Relaxed structures: Ag(001) on InTaO4(010) (wolframite structure)

The metal film is strained to fit the substrate, and the learned potential PET-MAD placed it. DFT then relaxed the substrate's upper half and the film's two nearest planes, with the rest of the film rigid.

The substrate's slab alone (16 In, 64 O and 16 Ta atoms), relaxed in r2SCAN+rVV10:
96
Lattice="-10.3097 0 0 -4.9359 -9.6596 0 0 0 29.5948" pbc="T T F"
O -12.384 -8.403 5.5
O -7.229 -8.403 5.5
O -10.481 -6.083 5.501
O -5.326 -6.083 5.501
O -7.339 -3.574 5.5
O -2.184 -3.574 5.5
O -10.59 -1.253 5.501
O -5.435 -1.253 5.501
In -13.954 -9.658 6.025
In -8.8 -9.658 6.025
In -8.909 -4.828 6.025
In -3.754 -4.828 6.025
Ta -11.432 -7.243 6.626
Ta -6.277 -7.243 6.626
Ta -11.542 -2.413 6.626
Ta -6.387 -2.413 6.626
O -9.848 -8.306 7.151
O -4.694 -8.306 7.151
O -13.017 -6.182 7.151
O -7.862 -6.182 7.151
O -9.958 -3.476 7.151
O -4.803 -3.476 7.151
O -7.971 -1.352 7.151
O -2.816 -1.352 7.151
O -12.391 -8.287 8.291
O -7.236 -8.287 8.291
O -10.476 -6.201 8.292
O -5.321 -6.201 8.292
O -7.345 -3.458 8.291
O -2.19 -3.458 8.291
O -10.585 -1.372 8.292
O -5.431 -1.372 8.292
Ta -8.856 -7.245 8.741
Ta -3.701 -7.245 8.741
Ta -8.966 -2.415 8.741
Ta -3.811 -2.415 8.741
In -11.489 -4.83 9.555
In -6.334 -4.83 9.555
In -6.443 0 9.555
In -1.289 0 9.555
O -9.608 -8.497 9.925
O -4.453 -8.497 9.925
O -13.261 -5.992 9.925
O -8.106 -5.992 9.925
O -9.717 -3.668 9.925
O -4.562 -3.668 9.925
O -8.215 -1.162 9.925
O -3.06 -1.162 9.925
O -12.186 -8.496 11.269
O -7.032 -8.496 11.269
O -10.682 -5.994 11.269
O -5.527 -5.994 11.269
O -7.141 -3.667 11.269
O -1.986 -3.667 11.269
O -10.791 -1.164 11.269
O -5.637 -1.164 11.269
In -8.912 -4.83 11.653
In -3.757 -4.83 11.653
In -9.021 -0.001 11.653
In -3.866 -0.001 11.653
Ta -11.434 -7.245 12.454
Ta -6.279 -7.245 12.454
Ta -6.389 -2.415 12.454
Ta -1.234 -2.415 12.454
O -9.817 -8.288 12.91
O -4.662 -8.288 12.91
O -13.051 -6.202 12.91
O -7.896 -6.202 12.91
O -9.926 -3.458 12.91
O -4.771 -3.458 12.91
O -8.006 -1.373 12.91
O -2.851 -1.373 12.91
O -12.429 -8.308 14.045
O -7.274 -8.308 14.045
O -10.439 -6.182 14.045
O -5.284 -6.182 14.045
O -7.383 -3.479 14.045
O -2.229 -3.479 14.045
O -10.548 -1.352 14.045
O -5.394 -1.352 14.045
Ta -8.857 -7.245 14.574
Ta -3.702 -7.245 14.574
Ta -8.966 -2.416 14.574
Ta -3.811 -2.416 14.574
In -11.489 -4.83 15.172
In -6.334 -4.83 15.172
In -6.443 -0.001 15.172
In -1.288 -0.001 15.172
O -9.809 -8.405 15.699
O -4.654 -8.405 15.699
O -13.059 -6.086 15.699
O -7.904 -6.086 15.699
O -9.918 -3.575 15.699
O -4.764 -3.575 15.699
O -8.014 -1.256 15.699
O -2.859 -1.256 15.699

The strained film alone (48 Ag atoms), relaxed in r2SCAN+rVV10:
48
Lattice="-10.3097 0 0 -4.9359 -9.6596 0 0 0 29.5948" pbc="T T F"
Ag -10.456 -9.058 17.962
Ag -14.34 -8.253 17.962
Ag -7.915 -7.448 17.962
Ag -11.799 -6.643 17.962
Ag -5.374 -5.838 17.962
Ag -9.258 -5.033 17.962
Ag -2.833 -4.228 17.962
Ag -6.717 -3.423 17.962
Ag -10.602 -2.618 17.962
Ag -4.176 -1.813 17.962
Ag -8.061 -1.008 17.962
Ag -1.635 -0.204 17.962
Ag -8.512 -9.461 19.996
Ag -12.396 -8.656 19.996
Ag -5.971 -7.851 19.996
Ag -9.855 -7.047 19.996
Ag -3.43 -6.242 19.996
Ag -7.314 -5.437 19.996
Ag -11.199 -4.632 19.996
Ag -4.773 -3.827 19.996
Ag -8.658 -3.022 19.996
Ag -2.232 -2.217 19.996
Ag -6.117 -1.412 19.996
Ag -10.001 -0.607 19.996
Ag -10.454 -9.059 22.082
Ag -14.338 -8.254 22.082
Ag -7.913 -7.449 22.082
Ag -11.797 -6.644 22.082
Ag -5.372 -5.839 22.082
Ag -9.256 -5.034 22.082
Ag -2.831 -4.229 22.082
Ag -6.715 -3.424 22.082
Ag -10.6 -2.619 22.082
Ag -4.174 -1.814 22.082
Ag -8.059 -1.009 22.082
Ag -1.633 -0.204 22.082
Ag -8.512 -9.461 24.12
Ag -12.396 -8.656 24.12
Ag -5.971 -7.852 24.12
Ag -9.855 -7.047 24.12
Ag -3.43 -6.242 24.12
Ag -7.314 -5.437 24.12
Ag -11.198 -4.632 24.12
Ag -4.773 -3.827 24.12
Ag -8.657 -3.022 24.12
Ag -2.232 -2.217 24.12
Ag -6.117 -1.412 24.12
Ag -10.001 -0.607 24.12
